Relaxed crystal structures

Zn2SiSe4 (I-42m), relaxed in r2SCANh:
{"group": "I-42m", "cell": {"a": 5.719, "c": 10.255}, "sites": [["Zn", "4d", 0, 0.5, 0.25], ["Si", "2a", 0, 0, 0], ["Se", "8i", 0.2423, 0.2423, 0.1135]]}

ZnGa2Se4 (I-4), relaxed in r2SCANh:
{"group": "I-4", "cell": {"a": 5.563, "c": 10.923}, "sites": [["Zn", "2a", 0, 0, 0], ["Ga", "2b", 0, 0, 0.5], ["Ga", "2c", 0, 0.5, 0.25], ["Se", "8g", 0.2634, 0.2442, 0.132]]}

ZnGa2S4 (I-4), relaxed in r2SCANh:
{"group": "I-4", "cell": {"a": 5.311, "c": 10.377}, "sites": [["Zn", "2a", 0, 0, 0], ["Ga", "2b", 0, 0, 0.5], ["Ga", "2c", 0, 0.5, 0.25], ["S", "8g", 0.2588, 0.2508, 0.13]]}

ZnB2S4 (I-4), relaxed in r2SCANh:
{"group": "I-4", "cell": {"a": 5.043, "c": 8.617}, "sites": [["Zn", "2a", 0, 0, 0], ["B", "2b", 0, 0, 0.5], ["B", "2c", 0, 0.5, 0.25], ["S", "8g", 0.2616, 0.303, 0.1336]]}

ZnGaBS4 (I-4), relaxed in r2SCANh:
{"group": "I-4", "cell": {"a": 5.349, "c": 9.143}, "sites": [["Zn", "2a", 0, 0, 0], ["Ga", "2b", 0, 0, 0.5], ["B", "2c", 0, 0.5, 0.25], ["S", "8g", 0.223, 0.2846, 0.1423]]}

ZnGaBS4 (I-4), relaxed in r2SCANh:
{"group": "I-4", "cell": {"a": 4.901, "c": 10.465}, "sites": [["Ga", "2a", 0, 0, 0], ["B", "2b", 0, 0, 0.5], ["Zn", "2c", 0, 0.5, 0.25], ["S", "8g", 0.2963, 0.2663, 0.1167]]}

ZnB2Se4 (I-4), relaxed in r2SCANh:
{"group": "I-4", "cell": {"a": 5.296, "c": 9.3}, "sites": [["Zn", "2a", 0, 0, 0], ["B", "2b", 0, 0, 0.5], ["B", "2c", 0, 0.5, 0.25], ["Se", "8g", 0.2656, 0.2936, 0.1352]]}

ZnGaBS4 (P222), relaxed in r2SCANh:
{"group": "P222", "cell": {"a": 5.14, "b": 5.37, "c": 4.613}, "sites": [["B", "1a", 0, 0, 0], ["Ga", "1f", 0.5, 0, 0.5], ["Zn", "1g", 0, 0.5, 0.5], ["S", "4u", 0.2324, 0.2284, 0.2048]]}

ZnInBS4 (I-4), relaxed in r2SCANh:
{"group": "I-4", "cell": {"a": 5.574, "c": 9.204}, "sites": [["Zn", "2a", 0, 0, 0], ["In", "2b", 0, 0, 0.5], ["B", "2c", 0, 0.5, 0.25], ["S", "8g", 0.2016, 0.2772, 0.1458]]}

ZnGaBS4 (I-4), relaxed in r2SCANh:
{"group": "I-4", "cell": {"a": 5.045, "c": 9.844}, "sites": [["Zn", "2a", 0, 0, 0], ["B", "2b", 0, 0, 0.5], ["Ga", "2c", 0, 0.5, 0.25], ["S", "8g", 0.2965, 0.2722, 0.1202]]}

ZnIn2S4 (R3m), relaxed in r2SCANh:
{"group": "R3m", "cell": {"a": 3.886, "c": 37.15}, "sites": [["Zn", "3a", 0, 0, 0.396], ["In", "3a", 0, 0, 0.167], ["In", "3a", 0, 0, 0.9407], ["S", "3a", 0, 0, 0.0498], ["S", "3a", 0, 0, 0.3022], ["S", "3a", 0, 0, 0.4673], ["S", "3a", 0, 0, 0.8752]]}

ZnAl2S4 (R3m), relaxed in r2SCANh:
{"group": "R3m", "cell": {"a": 3.659, "c": 35.622}, "sites": [["Zn", "3a", 0, 0, 0.4048], ["Al", "3a", 0, 0, 0.1756], ["Al", "3a", 0, 0, 0.9444], ["S", "3a", 0, 0, 0.0517], ["S", "3a", 0, 0, 0.3019], ["S", "3a", 0, 0, 0.4775], ["S", "3a", 0, 0, 0.8817]]}

ZnAl2S4 (R-3m), relaxed in r2SCANh:
{"group": "R-3m", "cell": {"a": 3.661, "c": 37.157}, "sites": [["Zn", "3a", 0, 0, 0], ["Al", "6c", 0, 0, 0.7602], ["S", "6c", 0, 0, 0.702], ["S", "6c", 0, 0, 0.1193]]}

ZnB2S4 (I-4), relaxed in r2SCAN:
{"group": "I-4", "cell": {"a": 5.037, "c": 8.661}, "sites": [["Zn", "2a", 0, 0, 0], ["B", "2b", 0, 0, 0.5], ["B", "2c", 0, 0.5, 0.25], ["S", "8g", 0.2619, 0.3019, 0.1337]]}
